Relaxed structures: Fm-3m La(111) on Pm-3m YZn(111)

7 cells of La(111) on 4 of YZn(111), with [3-1-2] along [10-1]; the film is strained by +2.2% and +2.2% in the plane and −1.9% along its normal. The learned potential PET-MAD placed the film on the substrate, for up to three pairs of terminations. DFT then relaxed up to 6 Å on each side of the interface, with the rest of the substrate held and the rest of the film rigid, and the same atoms of each slab alone.

The interface (La28Y24Zn24), relaxed in r2SCAN+rVV10:
76
Lattice="10.0492 0 0 -5.0246 8.7029 0 0 0 34.56" pbc="T T F"
Y 2.509 4.349 6.555
Y 7.533 4.349 6.555
Y -0.003 8.7 6.555
Y 5.021 8.7 6.555
Zn -0.001 2.898 7.437
Zn 5.023 2.898 7.437
Zn -2.514 7.249 7.437
Zn 2.511 7.249 7.437
Y 2.515 1.448 8.488
Y 7.539 1.448 8.488
Y 0.002 5.799 8.488
Y 5.027 5.799 8.488
Zn 0.002 0 9.513
Zn 5.027 0 9.513
Zn -2.51 4.352 9.513
Zn 2.514 4.352 9.513
Y -0.001 2.899 10.56
Y 5.024 2.899 10.56
Y -2.514 7.25 10.56
Y 2.511 7.25 10.56
Zn 2.512 1.45 11.566
Zn 7.537 1.45 11.566
Zn 0 5.802 11.566
Zn 5.025 5.802 11.566
Y 5.026 0.015 12.612
Y 2.542 4.345 12.615
Y 7.526 4.325 12.603
Y 5.026 8.692 12.588
Zn 0.049 2.881 13.569
Zn 5.034 2.887 13.586
Zn -2.526 7.2 13.571
Zn 2.505 7.29 13.586
Y 0.001 5.791 14.547
Y 2.471 1.375 14.619
Y 7.608 1.447 14.627
Y 5.006 5.853 14.638
Zn 5.168 0 15.679
Zn 2.469 4.208 15.682
Zn 7.475 4.438 15.671
Zn 5.008 8.686 15.812
Y 5.02 2.888 16.534
Y -2.344 7.283 16.649
Y -0.104 3.009 16.654
Y 2.473 7.05 16.662
Zn 7.488 1.108 17.6
Zn 2.291 1.645 17.606
Zn 5.306 5.94 17.658
Zn -0.014 5.793 17.881
La 0.01 0.065 18.985
La 7.233 3.813 19.001
La 4.734 0.566 19.1
La 3.219 4.249 19.124
La -2.238 6.672 20.138
La 1.894 7.241 20.131
La 0.342 3.473 20.15
La 5.225 3.02 22.132
La 5.383 6.603 22.245
La 1.735 1.424 22.323
La 8.019 0.638 22.38
La 2.248 5.188 22.71
La -0.603 7.943 22.679
La -1.633 4.211 22.75
La 3.75 1.142 25.521
La 7.339 2.385 25.521
La 0.879 3.628 25.521
La 4.468 4.872 25.521
La -1.992 6.115 25.521
La 1.597 7.358 25.521
La -4.863 8.601 25.521
La 8.064 0.31 28.241
La 1.604 1.553 28.241
La 5.193 2.797 28.241
La -1.267 4.04 28.241
La 2.322 5.283 28.241
La 5.911 6.527 28.241
La -0.55 7.77 28.241

The strained slab of Fm-3m La(111) alone (La28), relaxed in r2SCAN+rVV10:
28
Lattice="10.0492 0 0 -5.0246 8.7029 0 0 0 21.6" pbc="T T F"
La 3.636 1.167 6.343
La 7.237 2.411 6.345
La 0.757 3.651 6.34
La 4.364 4.896 6.337
La -2.099 6.136 6.346
La 1.482 7.393 6.344
La -4.972 8.623 6.338
La 7.918 0.381 9.132
La 1.449 1.625 9.131
La 5.042 2.869 9.127
La -1.422 4.112 9.141
La 2.172 5.351 9.121
La 5.757 6.601 9.131
La -0.705 7.84 9.136
La 3.588 1.215 12.308
La 7.178 2.458 12.308
La 0.717 3.702 12.308
La 4.306 4.945 12.308
La -2.154 6.188 12.308
La 1.435 7.431 12.308
La 5.024 8.675 12.308
La 7.902 0.383 15.028
La 1.442 1.627 15.028
La 5.031 2.87 15.028
La -1.429 4.113 15.028
La 2.16 5.356 15.028
La 5.749 6.6 15.028
La -0.712 7.843 15.028

The interface (La28Y24Zn24), relaxed in r2SCAN+rVV10:
76
Lattice="10.0492 0 0 -5.0246 8.7029 0 0 0 35.84" pbc="T T F"
Zn 0 2.901 7.043
Zn 5.025 2.901 7.043
Zn -2.512 7.252 7.043
Zn 2.513 7.252 7.043
Y 2.513 1.448 7.697
Y 7.538 1.448 7.697
Y 0.001 5.799 7.697
Y 5.025 5.799 7.697
Zn 2.51 4.349 8.616
Zn 7.535 4.349 8.616
Zn -0.002 8.701 8.616
Zn 5.023 8.701 8.616
Y -0.001 2.898 9.792
Y 5.024 2.898 9.792
Y -2.513 7.25 9.792
Y 2.512 7.25 9.792
Zn 2.514 1.452 10.782
Zn 7.538 1.452 10.782
Zn 0.001 5.803 10.782
Zn 5.026 5.803 10.782
Y 0 0 11.807
Y 5.025 0 11.807
Y -2.512 4.351 11.807
Y 2.512 4.351 11.807
Zn -0.002 2.928 12.844
Zn -2.496 7.237 12.846
Zn 2.486 7.246 12.839
Zn 5.018 2.903 12.857
Y 2.5 1.433 13.871
Y 7.568 1.437 13.865
Y 0.012 5.797 13.929
Y 5.03 5.819 13.883
Zn 2.547 4.322 14.748
Zn 7.536 4.339 14.743
Zn 5.046 0.018 14.75
Zn -5.014 8.699 15.014
Y -0.009 2.886 15.911
Y 5.04 2.889 15.862
Y 2.53 7.245 15.903
Y -2.506 7.269 15.908
Zn 2.41 1.42 16.985
Zn 7.614 1.364 17.005
Zn 5.057 5.929 17.011
Zn 0.016 5.801 17.305
Y 4.991 0.042 17.69
Y 2.588 4.343 17.672
Y 7.515 4.311 17.675
Y 0.013 0.01 18.137
La 0.182 3.455 19.933
La -2.169 6.836 19.934
La 1.99 7.167 19.915
La 3.099 1.679 20.139
La 6.987 1.888 20.117
La 4.934 5.155 20.145
La 5.011 8.681 21.607
La -1.484 4.181 22.926
La 2.266 5.371 22.933
La -0.64 7.899 22.924
La 7.634 0.621 23.399
La 1.655 1.845 23.41
La 5.036 2.932 23.44
La 5.782 6.399 23.45
La 5.628 0.808 26.274
La -0.832 2.051 26.274
La 2.757 3.295 26.274
La 6.346 4.538 26.274
La -0.115 5.781 26.274
La 3.474 7.024 26.274
La -2.986 8.268 26.274
La 3.481 1.22 28.994
La 7.07 2.463 28.994
La 0.61 3.706 28.994
La 4.199 4.949 28.994
La -2.261 6.193 28.994
La 1.328 7.436 28.994
La 4.917 8.679 28.994
